Relaxed surfaces of BaAs2P (C2/m)

Miller indices refer to the conventional cell with roughly a = 12.0 Å, b = 8.0 Å, c = 5.0 Å, beta = 113.9°. A slab's termination, or an adsorbate's site, needn't be the most stable one. Unless it was free, the lattice is the bulk crystal's, which may come from another functional.

A (110) slab (8 As, 4 Ba and 4 P atoms), relaxed in r2SCAN+rVV10:
16
Lattice="4.9525 0 0 2.3265 6.7201 0 0 0 26.4353" pbc="T T F"
As 3.16 2.655 7.791
Ba 4.189 6.149 8.104
As 1.83 4.239 9.077
P 4.484 1.568 9.347
P 5.395 3.168 10.58
As 3.205 0.446 10.941
As 1.764 2.038 12.11
Ba 3.136 5.199 12.132
Ba 4.143 1.521 14.303
As 5.515 4.682 14.325
As 4.074 6.274 15.495
P 1.884 3.552 15.855
P 2.795 5.152 17.089
As 5.449 2.481 17.358
Ba 3.09 0.571 18.332
As 4.119 4.066 18.645

A (100) slab (12 As, 6 Ba and 6 P atoms), relaxed in r2SCAN+rVV10:
24
Lattice="4.9525 0 0 0 7.9499 0 0 0 30.3871" pbc="T T F"
Ba 0.811 0 8.234
P 4.514 3.975 8.656
As 3.208 2.078 8.757
As 3.208 5.871 8.757
As 1.788 2.094 10.745
P 0.417 3.975 10.695
As 1.788 5.856 10.745
Ba 4.12 0 11.702
Ba 3.125 3.975 13.283
P 1.871 0 14.185
As 0.555 1.898 14.197
As 0.555 6.052 14.197
P 2.782 0 16.202
As 4.098 1.898 16.19
As 4.098 6.052 16.19
Ba 1.528 3.975 17.105
Ba 0.533 0 18.685
As 2.865 2.094 19.642
As 2.865 5.856 19.642
P 4.236 3.975 19.692
As 1.445 2.078 21.63
As 1.445 5.871 21.63
P 0.139 3.975 21.731
Ba 3.842 0 22.153

A (001) slab (12 As, 6 Ba and 6 P atoms), relaxed in r2SCAN+rVV10:
24
Lattice="7.1115 0 0 -2.6679 6.5921 0 0 0 29.4622" pbc="T T F"
P 1.817 3.569 7.999
Ba 4.374 1.845 9.071
As 0.76 1.881 9.109
As 2.985 5.182 9.109
As 1.93 1.061 11.065
As 4.184 4.405 11.065
Ba 0.449 4.491 11.05
P 3.007 2.767 12.322
P 4.835 1.535 12.468
As -0.846 2.874 13.714
As 1.462 6.298 13.714
Ba -2.23 6.297 13.851
Ba 1.755 3.611 15.611
As 3.038 0.442 15.748
As 5.174 3.61 15.748
P 4.47 1.781 16.994
P 6.297 0.549 17.14
As 0.263 2.254 18.397
Ba -0.924 5.417 18.412
As 2.452 5.503 18.397
As 1.433 1.435 20.353
Ba 4.93 1.47 20.391
As 3.651 4.726 20.353
P -2.292 6.339 21.463

A (22-1) slab (16 As, 8 Ba and 8 P atoms), relaxed in r2SCAN+rVV10:
32
Lattice="7.1115 0 0 -0.5725 10.1126 0 0 0 25.8166" pbc="T T F"
As -0.288 9.973 8.007
As 2.69 2.695 8.273
As 5.889 7.882 8.268
P 6.147 1.642 8.357
Ba 2.436 8.099 8.532
Ba -0.025 4.714 8.598
As 3.651 4.912 8.553
P 4.154 1.105 9.107
P 4.18 5.33 10.786
Ba 1.183 1.723 11.221
As 4.604 1.492 11.361
As 0.898 6.463 11.355
As 5.66 3.698 11.515
Ba 5.381 8.438 11.54
As 1.917 8.669 11.636
P 2.384 4.803 11.965
P 2.534 8.929 13.851
As 3.002 5.063 14.181
Ba 6.649 5.295 14.277
As 6.37 10.034 14.301
As 0.888 2.127 14.455
As 4.021 7.269 14.462
Ba 4.308 1.897 14.596
P 0.739 8.402 15.031
P 1.337 2.515 16.71
Ba 4.944 9.019 17.219
Ba 2.483 5.633 17.285
As 1.268 8.82 17.264
As 2.801 0.925 17.544
P 6.456 1.977 17.459
As 6.141 5.85 17.549
As 5.207 3.76 17.81
